Relaxed structures: Y2GeCl2

One point defect at a time was put into Y2GeCl2: Cl vacancy; Cl-on-Ge antisite; H interstitial. The perfect cell has 35 atoms. Its lattice was held, and the atoms relaxed.

Y2GeCl2 (R-3m), relaxed in r2SCAN+D3(BJ):
{"group": "R-3m", "cell": {"a": 4.062, "c": 27.657}, "sites": [["Cl", "6c", 0, 0, 0.2189], ["Ge", "3a", 0, 0, 0], ["Y", "6c", 0, 0, 0.3916]]}

Y2GeCl2 (R-3m), relaxed in r2SCAN+D3(BJ)-ATM:
{"group": "R-3m", "cell": {"a": 4.065, "c": 27.815}, "sites": [["Cl", "6c", 0, 0, 0.2194], ["Ge", "3a", 0, 0, 0], ["Y", "6c", 0, 0, 0.3912]]}

A neutral Cl vacancy in Y2GeCl2 (R-3m), 35-atom cell, relaxed in r2SCAN+D3(BJ):
{"group": "R3", "cell": {"a": 10.746, "c": 27.657}, "sites": [["Cl", "3a", 0, 0, 0.3616], ["Cl", "9b", 0.0457, 0.81, 0.0278], ["Cl", "9b", 0.0506, 0.8123, 0.5909], ["Cl", "9b", 0.1394, 0.4274, 0.9246], ["Cl", "9b", 0.1429, 0.4309, 0.3617], ["Ge", "3a", 0, 0, 0.1435], ["Ge", "9b", 0.0471, 0.8106, 0.8113], ["Ge", "9b", 0.1475, 0.429, 0.1418], ["Y", "3a", 0, 0, 0.5341], ["Y", "3a", 0, 0, 0.7529], ["Y", "9b", 0.0446, 0.8073, 0.2014], ["Y", "9b", 0.051, 0.8105, 0.4173], ["Y", "9b", 0.1306, 0.4134, 0.5319], ["Y", "9b", 0.1437, 0.4297, 0.7519]]}

A neutral Cl vacancy in Y2GeCl2 (R-3m), 35-atom cell, relaxed in rVV10:
{"group": "R3", "cell": {"a": 10.837, "c": 27.445}, "sites": [["Cl", "3a", 0, 0, 0.3599], ["Cl", "9b", 0.0456, 0.8103, 0.026], ["Cl", "9b", 0.0503, 0.8121, 0.5928], ["Cl", "9b", 0.1396, 0.4278, 0.9264], ["Cl", "9b", 0.1429, 0.4307, 0.3599], ["Ge", "3a", 0, 0, 0.1436], ["Ge", "9b", 0.0471, 0.8107, 0.8113], ["Ge", "9b", 0.1476, 0.4291, 0.1419], ["Y", "3a", 0, 0, 0.5354], ["Y", "3a", 0, 0, 0.7516], ["Y", "9b", 0.0442, 0.807, 0.2027], ["Y", "9b", 0.0511, 0.8105, 0.4162], ["Y", "9b", 0.1308, 0.4136, 0.5332], ["Y", "9b", 0.1437, 0.4298, 0.7508]]}

A neutral Cl vacancy in Y2GeCl2 (R-3m), 35-atom cell, relaxed in r2SCAN+D3(BJ)-ATM:
{"group": "R3", "cell": {"a": 10.755, "c": 27.815}, "sites": [["Cl", "3a", 0, 0, 0.2093], ["Cl", "9b", 0.0452, 0.2358, 0.8758], ["Cl", "9b", 0.0452, 0.2393, 0.3141], ["Cl", "9b", 0.1431, 0.7124, 0.2096], ["Cl", "9b", 0.1457, 0.7174, 0.6478], ["Ge", "3a", 0, 0, 0.4279], ["Ge", "9b", 0.0519, 0.2377, 0.0963], ["Ge", "9b", 0.144, 0.7138, 0.4268], ["Y", "3a", 0, 0, 0.0377], ["Y", "3a", 0, 0, 0.8183], ["Y", "9b", 0.0474, 0.237, 0.4859], ["Y", "9b", 0.0506, 0.2535, 0.7066], ["Y", "9b", 0.1405, 0.7111, 0.037], ["Y", "9b", 0.1439, 0.7178, 0.8205]]}

A neutral Cl-on-Ge antisite in Y2GeCl2 (R-3m), 35-atom cell, relaxed in r2SCAN+D3(BJ):
{"group": "R-3", "cell": {"a": 10.746, "c": 27.657}, "sites": [["Cl", "3a", 0, 0, 0], ["Cl", "6c", 0, 0, 0.2181], ["Cl", "18f", 0.046, 0.8193, 0.8877], ["Cl", "18f", 0.0483, 0.8098, 0.4493], ["Ge", "18f", 0.0478, 0.8088, 0.6666], ["Y", "6c", 0, 0, 0.3911], ["Y", "18f", 0.0444, 0.808, 0.2752], ["Y", "18f", 0.0514, 0.7967, 0.0588]]}

A neutral Cl-on-Ge antisite in Y2GeCl2 (R-3m), 35-atom cell, relaxed in rVV10:
{"group": "R-3", "cell": {"a": 10.837, "c": 27.445}, "sites": [["Cl", "3a", 0, 0, 0], ["Cl", "6c", 0, 0, 0.2164], ["Cl", "18f", 0.0462, 0.8191, 0.8858], ["Cl", "18f", 0.0482, 0.8094, 0.4511], ["Ge", "18f", 0.0475, 0.809, 0.6666], ["Y", "6c", 0, 0, 0.3924], ["Y", "18f", 0.0442, 0.8078, 0.274], ["Y", "18f", 0.0514, 0.797, 0.0598]]}

A neutral Cl-on-Ge antisite in Y2GeCl2 (R-3m), 35-atom cell, relaxed in r2SCAN+D3(BJ)-ATM:
{"group": "R-3", "cell": {"a": 10.755, "c": 27.815}, "sites": [["Cl", "3a", 0, 0, 0], ["Cl", "6c", 0, 0, 0.2187], ["Cl", "18f", 0.0459, 0.2266, 0.8883], ["Cl", "18f", 0.0483, 0.2385, 0.4487], ["Ge", "18f", 0.0478, 0.239, 0.6666], ["Y", "6c", 0, 0, 0.3907], ["Y", "18f", 0.0444, 0.2364, 0.2755], ["Y", "18f", 0.0515, 0.2548, 0.0585]]}

A neutral H interstitial in Y2GeCl2 (R-3m), 35-atom cell, relaxed in r2SCAN+D3(BJ):
36
Lattice="-8.1236 -7.0352 0 10.1545 -3.5176 0 -2.0309 -5.8627 9.219" pbc="T T T"
Y -6.064 -8.213 1.527
Y 2.065 -8.226 1.531
Y -4.018 -4.717 1.528
Y 4.085 -4.715 1.541
Y 8.142 -4.707 1.531
Y -2.045 -8.268 1.568
Y 0.049 -4.642 1.57
Cl -4.054 -9.404 3.109
Cl 0.032 -9.399 3.094
Cl 4.075 -9.385 3.094
Cl -1.981 -5.892 3.092
Cl 2.057 -5.883 3.101
Cl 6.121 -5.891 3.093
Cl 0.03 -2.327 3.11
Cl -6.094 -10.552 5.943
Cl 0.011 -14.078 5.961
Cl -2.003 -10.557 5.963
Cl 2.039 -10.574 5.979
Cl 4.08 -7.056 5.963
Cl -4.047 -7.034 5.971
Cl 0.026 -7.045 5.97
Y -8.107 -11.738 7.533
Y -4.081 -11.716 7.461
Y 0.039 -11.731 7.542
Y 4.089 -11.738 7.534
Y -1.997 -8.22 7.529
Y 2.055 -8.225 7.525
Y 6.11 -8.238 7.538
H -0.724 -13.659 8.691
Ge -6.048 -12.918 9.131
Ge 2.066 -12.91 9.148
Ge -4.022 -9.413 9.132
Ge 0.028 -9.393 9.147
Ge 4.083 -9.398 9.146
Ge -2.009 -5.879 9.144
Ge -2.112 -12.847 9.16

A neutral H interstitial in Y2GeCl2 (R-3m), 35-atom cell, relaxed in rVV10:
36
Lattice="-8.1917 -7.0942 0 10.2396 -3.5471 0 -2.0479 -5.9119 9.1483" pbc="T T T"
Y -6.113 -8.282 1.548
Y 2.079 -8.293 1.54
Y -2.064 -8.342 1.595
Y -4.049 -4.758 1.551
Y 4.12 -4.758 1.562
Y 0.052 -4.676 1.597
Y 8.21 -4.744 1.551
Cl -4.091 -9.485 3.139
Cl 0.035 -9.477 3.12
Cl 4.104 -9.462 3.116
Cl -1.999 -5.94 3.121
Cl 2.074 -5.934 3.127
Cl 6.172 -5.941 3.119
Cl 0.029 -2.341 3.137
Cl -6.149 -10.639 5.845
Cl 2.054 -10.664 5.886
Cl -2.017 -10.648 5.866
Cl -4.079 -7.088 5.876
Cl 0.028 -7.106 5.874
Cl 4.116 -7.117 5.868
Cl 8.208 -7.105 5.862
Y -8.174 -11.839 7.442
Y -4.12 -11.811 7.362
Y 4.125 -11.834 7.442
Y -2.012 -8.291 7.437
Y 2.072 -8.296 7.434
Y 0.037 -11.837 7.458
Y 6.166 -8.299 7.455
H -0.727 -13.774 8.612
Ge -6.096 -13.028 9.061
Ge 2.091 -13.019 9.078
Ge -2.15 -12.943 9.095
Ge -4.055 -9.492 9.061
Ge 0.029 -9.473 9.078
Ge 4.117 -9.477 9.077
Ge -2.023 -5.934 9.074

A neutral H interstitial in Y2GeCl2 (R-3m), 35-atom cell, relaxed in r2SCAN+D3(BJ)-ATM:
36
Lattice="-8.1299 -7.0407 0 10.1623 -3.5203 0 -2.0325 -5.8672 9.2716" pbc="T T T"
Y -6.069 -8.219 1.527
Y 2.067 -8.233 1.531
Y -4.021 -4.721 1.528
Y 4.088 -4.719 1.54
Y 8.148 -4.71 1.531
Y -2.047 -8.275 1.567
Y 0.049 -4.645 1.57
Cl -4.057 -9.411 3.111
Cl 0.032 -9.406 3.095
Cl 4.079 -9.393 3.095
Cl -1.982 -5.896 3.093
Cl 2.059 -5.887 3.102
Cl 6.126 -5.896 3.094
Cl 0.03 -2.329 3.111
Cl 0.011 -14.089 6.011
Cl -6.098 -10.56 5.993
Cl -2.005 -10.565 6.013
Cl 2.041 -10.582 6.029
Cl 4.083 -7.061 6.013
Cl -4.05 -7.039 6.021
Cl 0.026 -7.05 6.021
Y -4.084 -11.725 7.513
Y -8.113 -11.747 7.585
Y 0.039 -11.74 7.594
Y 4.093 -11.747 7.586
Y -1.998 -8.226 7.58
Y 2.057 -8.232 7.576
Y 6.115 -8.244 7.59
H -0.726 -13.67 8.744
Ge -6.053 -12.928 9.183
Ge -2.113 -12.857 9.212
Ge 2.067 -12.92 9.2
Ge -4.025 -9.42 9.184
Ge 0.028 -9.4 9.199
Ge 4.086 -9.405 9.198
Ge -2.011 -5.884 9.196
